Relaxed point defects in Ir7Al6Si8 (Im-3m)

Each is one defect in a periodic cell, named by the atoms that it adds and removes. Nearby atoms may have rearranged, and its site needn't be the most stable one. Unless it was free, the lattice is the bulk crystal's, which may come from another functional.

One Ir vacancy (Al24Ir27Si32), relaxed in r2SCAN:
83
Lattice="-8.5467 -8.5467 0 -8.5467 0 8.5467 17.0935 17.0935 -17.0935" pbc="T T T"
Si 9.919 9.919 -15.721
Si 15.721 15.721 -15.721
Ir 12.82 12.82 -15.616
Si 11.289 11.289 -14.352
Si 14.352 14.352 -14.352
Ir 8.547 8.547 -14.226
Al 6.397 8.547 -12.812
Al 8.547 10.697 -12.812
Ir 10.024 12.82 -12.82
Ir 12.82 12.82 -12.82
Ir 12.82 15.616 -12.82
Si 5.737 5.737 -11.356
Si 5.737 11.356 -11.356
Si 11.356 11.356 -11.356
Ir 8.547 8.547 -11.342
Si 11.289 14.352 -11.289
Al 4.281 8.547 -10.697
Al 8.547 12.812 -10.697
Ir 4.273 4.273 -10.024
Si 7.072 7.072 -10.021
Si 7.072 10.021 -10.021
Si 10.021 10.021 -10.021
Si 9.919 15.721 -9.919
Al 2.15 4.265 -8.547
Al 4.281 6.397 -8.547
Ir 2.867 8.547 -8.547
Ir 5.752 8.547 -8.547
Ir 8.547 8.547 -8.547
Al 4.281 10.697 -8.547
Ir 8.547 11.342 -8.547
Al 6.397 12.812 -8.547
Ir 8.547 14.226 -8.547
Si 1.372 7.174 -7.174
Si 1.475 1.475 -7.072
Ir 4.273 4.273 -7.07
Si 7.072 7.072 -7.072
Si 7.072 10.021 -7.072
Al 0 4.265 -6.397
Al 4.281 8.547 -6.397
Ir 0 0 -5.752
Si 2.742 5.805 -5.805
Si 2.809 2.809 -5.737
Si 5.737 5.737 -5.737
Si 5.737 11.356 -5.737
Al -2.15 0 -4.281
Al 0 2.15 -4.281
Ir -1.477 4.273 -4.273
Ir 1.477 4.273 -4.273
Ir 4.273 4.273 -4.273
Al 0 6.397 -4.265
Ir 4.273 7.07 -4.273
Al 2.15 8.547 -4.265
Ir 4.273 10.024 -4.273
Ir 0 0 -2.867
Si 2.809 5.737 -2.809
Si -2.742 -2.742 -2.742
Si -2.742 2.742 -2.742
Si 2.742 2.742 -2.742
Al -4.281 0 -2.15
Al 0 4.281 -2.15
Ir -4.273 -4.273 -1.477
Si 1.475 7.072 -1.475
Si -1.372 -1.372 -1.372
Si -1.372 1.372 -1.372
Si 1.372 1.372 -1.372
Al -6.397 -4.265 0
Al -4.281 -2.15 0
Ir -5.752 0 0
Ir -2.867 0 0
Al -4.281 2.15 0
Ir 0 2.867 0
Al -2.15 4.281 0
Ir 0 5.752 0
Si -1.372 1.372 1.372
Si -7.072 -1.475 1.475
Al -8.547 -4.265 2.15
Al -4.281 0 2.15
Si -2.742 2.742 2.742
Si -5.737 -2.809 2.809
Ir -10.024 -4.273 4.273
Al -8.547 -2.15 4.265
Al -6.397 0 4.265
Ir -4.273 1.477 4.273
